Relaxed structures: Pnma BaCu2S2(001) on R-3 CaMgC2O6(10-14)

2 cells of BaCu2S2(001) on 2 of CaMgC2O6(10-14), with [010] along [20-2-1]; the film is strained by +4.5% and −4.5% in the plane and +0.2% along its normal. The learned potential PET-MAD placed the film on the substrate, for up to three pairs of terminations. DFT then relaxed up to 6 Å on each side of the interface, with the rest of the substrate held and the rest of the film rigid, and the same atoms of each slab alone.

The strained slab of Pnma BaCu2S2(001) alone (20 Ba, 40 Cu and 40 S atoms), relaxed in r2SCAN+rVV10:
100
Lattice="0 7.6422 0 -9.5983 0 0 0 0 38.4" pbc="T T F"
S -0.161 7.504 6.895
Cu -1.549 1.6 6.985
S -0.339 3.682 6.991
Cu -1.549 5.765 6.986
Cu -7.843 3.676 7.622
Cu -7.707 7.505 7.582
S -3.764 1.918 7.705
S -3.764 5.447 7.706
Cu -3.272 7.504 7.699
Cu -2.432 3.682 7.992
Cu -5.986 1.79 8.271
Cu -5.985 5.571 8.275
S -6.597 3.679 9.436
S -6.553 7.501 9.441
Ba -9.358 1.747 9.577
Ba -9.356 5.617 9.576
Ba -4.24 1.776 10.891
Ba -4.239 5.598 10.892
S -1.743 3.689 11.144
S -1.75 7.51 11.171
Cu -7.198 3.665 11.73
Cu -7.189 7.486 11.736
Cu -1.104 1.782 12.374
Cu -1.104 5.603 12.374
S -8.261 1.755 12.457
S -8.261 5.576 12.457
S -5.159 3.698 13.206
S -5.159 7.519 13.206
Cu -2.72 3.664 13.29
Cu -2.72 7.485 13.29
Cu -6.185 1.799 13.974
Cu -6.185 5.621 13.974
S -2.064 1.774 14.582
S -2.064 5.595 14.582
Ba -9.038 3.691 14.713
Ba -9.038 7.512 14.713
Ba -4.239 3.687 16.124
Ba -4.239 7.508 16.124
S -6.864 1.779 16.255
S -6.864 5.6 16.255
Cu -1.383 1.793 16.865
Cu -1.383 5.614 16.865
Cu -7.518 3.667 17.547
Cu -7.518 7.488 17.547
S -0.357 3.694 17.63
S -0.357 7.515 17.63
S -3.462 1.756 18.38
S -3.462 5.577 18.38
Cu -5.904 1.779 18.462
Cu -5.904 5.6 18.462
Cu -2.438 3.656 19.147
Cu -2.438 7.477 19.147
S -6.555 3.672 19.753
S -6.555 7.494 19.753
Ba -9.183 1.76 19.888
Ba -9.183 5.582 19.888
Ba -4.383 1.765 21.295
Ba -4.383 5.586 21.295
S -1.758 3.674 21.431
S -1.758 7.495 21.431
Cu -7.235 3.655 22.037
Cu -7.235 7.476 22.037
Cu -1.104 1.782 22.721
Cu -1.104 5.603 22.721
S -8.261 1.755 22.803
S -8.261 5.576 22.803
S -5.159 3.698 23.553
Cu -2.72 3.664 23.636
S -5.159 7.519 23.553
Cu -2.72 7.485 23.636
Cu -6.185 1.799 24.32
Cu -6.185 5.621 24.32
S -2.064 1.774 24.928
S -2.064 5.595 24.928
Ba -9.038 3.691 25.059
Ba -9.038 7.512 25.059
Ba -4.288 3.693 26.429
Ba -4.288 7.514 26.429
S -6.885 1.782 26.584
S -6.885 5.603 26.584
Cu -1.362 1.779 27.201
Cu -1.362 5.6 27.201
Cu -7.476 3.689 27.903
Cu -7.476 7.511 27.903
S -0.311 3.691 27.993
S -0.311 7.512 27.993
S -3.496 1.783 28.618
S -3.496 5.604 28.618
Cu -5.93 1.78 28.821
Cu -5.93 5.601 28.821
Cu -2.357 3.694 29.341
Cu -2.357 7.516 29.341
S -6.558 3.692 30.127
S -6.558 7.513 30.127
Ba -9.237 1.781 30.33
Ba -9.237 5.602 30.33
Ba -4.122 1.78 31.449
Ba -4.122 5.601 31.449
S -1.798 3.695 31.566
S -1.798 7.516 31.566
